Relaxed structures: Immm Na2PtO2(001) on Fd-3m Si(110)

3 cells of Na2PtO2(001) on 2 of Si(110), with [110] along [001]; the film is strained by +0.0% and −2.3% in the plane and +0.9% along its normal. The learned potential PET-MAD placed the film on the substrate, for up to three pairs of terminations. DFT then relaxed up to 6 Å on each side of the interface, with the rest of the substrate held and the rest of the film rigid, and the same atoms of each slab alone.

The interface (4 H, 24 Na, 24 O, 12 Pt and 48 Si atoms), relaxed in r2SCAN+rVV10:
112
Lattice="0 5.431 0 -7.6806 0 0 0 0 56" pbc="T T F"
H -7.673 2.223 6.754
H -3.832 2.223 6.754
H -5.749 4.58 6.754
H -1.909 4.58 6.754
Si -5.753 0.02 7.97
Si -1.913 0.02 7.97
Si -7.672 1.355 7.971
Si -3.832 1.355 7.971
Si -7.675 2.723 9.87
Si -3.835 2.723 9.87
Si -5.754 4.077 9.869
Si -1.914 4.077 9.869
Si -5.758 0.004 11.784
Si -1.918 0.004 11.784
Si -7.677 1.359 11.783
Si -3.836 1.359 11.783
Si -3.84 2.716 13.697
Si 0 2.716 13.697
Si -5.76 4.073 13.697
Si -1.92 4.073 13.697
Si -5.76 0 15.618
Si -1.92 0 15.618
Si -3.84 1.358 15.618
Si 0 1.358 15.618
Si -3.84 2.716 17.538
Si 0 2.716 17.538
Si -5.76 4.073 17.538
Si -1.92 4.073 17.538
Si -5.76 0 19.458
Si -1.92 0 19.458
Si -3.84 1.358 19.458
Si 0 1.358 19.458
Si -3.84 2.716 21.378
Si 0 2.716 21.378
Si -5.76 4.073 21.378
Si -1.92 4.073 21.378
Si -5.76 0 23.298
Si -1.92 0 23.298
Si -3.84 1.358 23.298
Si 0 1.358 23.298
Si -3.836 2.71 25.222
Si -0.006 2.707 25.235
Si -5.761 4.073 25.231
Si -1.929 4.074 25.22
Si -5.717 0.065 27.145
Si -0.051 1.277 27.146
Si -3.822 1.429 27.19
Si -1.952 5.352 27.19
Si -0.13 3.006 28.692
Si -5.637 3.759 28.683
Si -3.735 2.553 29.263
Si -2.038 4.212 29.252
Na -2.912 0.636 31.538
Na -5.451 2.417 31.745
Na -0.378 4.283 31.764
O -6.722 0.614 32.301
O -1.603 2.402 32.307
O -4.162 4.257 32.308
Pt -0.333 1.505 33.566
Pt -2.892 3.316 33.555
Pt -5.451 5.127 33.566
O -6.741 0.588 34.873
O -1.624 2.4 34.868
O -4.177 4.207 34.869
Na -2.899 0.588 35.164
Na -5.458 2.399 35.192
Na -0.339 4.208 35.194
Na -0.343 1.494 36.595
Na -2.9 3.303 36.593
Na -5.457 5.113 36.595
O -4.178 1.492 36.934
O -6.739 3.303 36.935
O -1.62 5.113 36.934
Pt -2.901 0.586 38.25
Pt -5.461 2.396 38.25
Pt -0.34 4.206 38.25
O -4.182 1.488 39.575
O -6.742 3.299 39.575
O -1.621 5.109 39.575
Na -0.342 1.489 39.914
Na -2.902 3.3 39.914
Na -5.462 5.11 39.914
Na -2.902 0.584 41.304
Na -5.462 2.394 41.304
Na -0.342 4.205 41.304
O -6.742 0.583 41.643
O -1.621 2.393 41.643
O -4.181 4.203 41.643
Pt -0.34 1.491 42.968
Pt -2.901 3.301 42.968
Pt -5.461 5.112 42.968
O -6.742 0.583 44.293
O -1.621 2.393 44.293
O -4.182 4.204 44.293
Na -2.899 0.582 44.66
Na -5.459 2.393 44.66
Na -0.339 4.203 44.66
Na -0.343 1.49 46.011
Na -2.903 3.301 46.011
Na -5.464 5.111 46.011
O -4.179 1.487 46.408
O -6.739 3.297 46.408
O -1.619 5.107 46.408
Pt -2.895 0.589 47.737
Pt -5.455 2.399 47.737
Pt -0.335 4.21 47.737
O -4.166 1.504 49.039
O -6.727 3.315 49.039
O -1.606 5.125 49.039
Na -0.338 1.513 49.237
Na -2.898 3.324 49.237
Na -5.458 5.134 49.237

The strained slab of Immm Na2PtO2(001) alone (24 Na, 24 O and 12 Pt atoms), relaxed in r2SCAN+rVV10:
60
Lattice="0 5.431 0 -7.6806 0 0 0 0 30.72" pbc="T T F"
Na -2.919 0.616 6.757
Na -5.48 2.426 6.76
Na -0.358 4.236 6.76
O -6.732 0.597 6.933
O -1.612 2.408 6.932
O -4.172 4.218 6.932
Pt -0.338 1.496 8.243
Pt -2.898 3.306 8.243
Pt -5.458 5.116 8.243
O -6.745 0.581 9.573
O -1.624 2.391 9.573
O -4.185 4.202 9.574
Na -2.902 0.58 9.964
Na -5.462 2.39 9.965
Na -0.342 4.2 9.965
Na -0.344 1.485 11.31
Na -2.904 3.295 11.31
Na -5.464 5.105 11.31
O -4.183 1.484 11.683
O -6.743 3.294 11.683
O -1.622 5.104 11.683
Pt -2.905 0.575 13
Pt -5.465 2.385 13
Pt -0.345 4.196 13
O -4.186 1.477 14.325
O -6.746 3.288 14.325
O -1.626 5.098 14.325
Na -0.346 1.479 14.664
Na -2.907 3.289 14.664
Na -5.467 5.099 14.664
Na -2.907 0.573 16.053
Na -5.467 2.384 16.053
Na -0.346 4.194 16.053
O -6.746 0.572 16.393
O -1.626 2.382 16.393
O -4.186 4.193 16.393
Pt -0.345 1.48 17.718
Pt -2.905 3.29 17.718
Pt -5.465 5.101 17.718
O -6.746 0.572 19.043
O -1.626 2.383 19.043
O -4.186 4.193 19.043
Na -2.904 0.572 19.41
Na -5.464 2.382 19.41
Na -0.344 4.192 19.41
Na -0.348 1.48 20.76
Na -2.908 3.29 20.76
Na -5.468 5.1 20.76
O -4.184 1.476 21.157
O -6.744 3.286 21.157
O -1.624 5.097 21.157
Pt -2.9 0.578 22.487
Pt -5.46 2.389 22.487
Pt -0.339 4.199 22.487
O -4.171 1.494 23.789
O -6.731 3.304 23.789
O -1.611 5.114 23.789
Na -0.342 1.503 23.987
Na -2.902 3.313 23.987
Na -5.463 5.123 23.987
